Relaxed surfaces of Ca5Ag3 (I4/mcm)

Miller indices refer to the conventional cell with roughly a = 8.0 Å, c = 15.0 Å. A slab's termination, or an adsorbate's site, needn't be the most stable one. Unless it was free, the lattice is the bulk crystal's, which may come from another functional.

A (211) slab (36 Ag and 60 Ca atoms), relaxed in r2SCAN+rVV10:
96
Lattice="14.5489 0 0 1.0071 18.5769 0 0 0 25.3443" pbc="T T F"
Ca 5.038 11.693 7.445
Ag 1.414 1.582 7.916
Ag 12.797 8.566 8.136
Ag 2.178 10.831 8.084
Ag 13.3 17.887 8.136
Ca 13.504 11.599 8.246
Ca 12.898 2.372 8.31
Ca 4.995 6.774 8.749
Ca 5.463 15.821 8.686
Ag 6.806 9.393 8.761
Ca 9.999 9.678 8.776
Ag 7.467 18.352 8.795
Ca 9.543 0.433 8.875
Ca 8.791 6.159 9.086
Ca 9.199 15.544 9.061
Ca 1.642 17.427 9.192
Ca 1.508 4.381 9.349
Ca 1.132 8.128 9.272
Ca 2.021 13.655 9.347
Ca 7.057 2.904 9.689
Ca 12.368 6.031 9.844
Ca 12.812 15.302 9.784
Ca 7.767 12.203 9.894
Ca 3.655 1.016 10.159
Ag 10.458 3.234 10.175
Ag 11.054 12.423 10.196
Ag 4.875 13.211 10.303
Ag 0.497 1.66 10.503
Ag 4.312 4.105 10.477
Ca 4.107 10.157 10.48
Ag 0.983 10.938 10.563
Ca 12.794 9.492 11.004
Ca 12.358 0.1 11.054
Ag 6.54 5.59 11.185
Ag 7.006 14.85 11.243
Ag 10.212 7.828 11.335
Ag 10.692 17.125 11.345
Ca 7.183 8.604 11.614
Ag 15.338 15.613 11.741
Ca 7.613 17.895 11.661
Ag 14.859 6.231 11.858
Ca 4.098 15.87 12.114
Ca 13.101 3.429 12.205
Ca 3.536 6.575 12.198
Ca 13.634 12.76 12.18
Ca 9.854 14.348 12.504
Ca 9.342 5.048 12.553
Ca 2.15 3.252 12.672
Ca 2.654 12.54 12.672
Ca 9.507 1.456 12.792
Ca 10.003 10.733 12.84
Ca 5.749 3.074 13.14
Ca 1.772 18.505 13.146
Ca 1.21 9.21 13.23
Ca 6.222 12.32 13.164
Ag 3.99 0.272 13.486
Ag 4.519 9.467 13.603
Ca 12.244 7.185 13.683
Ca 12.674 16.476 13.73
Ag 9.164 7.955 13.999
Ag 9.645 17.252 14.009
Ag 12.85 10.23 14.101
Ag 12.31 0.913 14.159
Ca 6.491 6.404 14.291
Ca 7.062 15.589 14.34
Ag 3.804 4.843 14.841
Ag 4.325 14.142 14.781
Ag 14.538 2.398 14.867
Ca 1.201 14.923 14.864
Ag 14.982 11.869 15.042
Ag 8.803 12.657 15.148
Ag 8.391 3.269 15.17
Ca 0.646 5.487 15.185
Ca 6.482 0.472 15.501
Ca 12.089 12.877 15.451
Ca 7.044 9.778 15.56
Ca 11.793 3.599 15.655
Ca 2.793 2.122 15.995
Ca 3.286 11.425 15.998
Ca 4.176 16.952 16.072
Ca 3.666 7.653 16.153
Ca 10.059 0.344 16.258
Ca 10.658 9.536 16.284
Ca 9.307 6.07 16.469
Ag 12.39 6.728 16.55
Ca 9.857 15.402 16.568
Ag 13.051 15.687 16.583
Ca 14.861 18.306 16.595
Ca 14.394 9.259 16.659
Ca 5.951 4.131 17.034
Ca 6.353 13.481 17.099
Ag 6.557 7.193 17.208
Ag 7.06 16.515 17.208
Ag 3.13 14.25 17.261
Ag 2.887 4.922 17.429
Ca 14.819 13.387 17.9
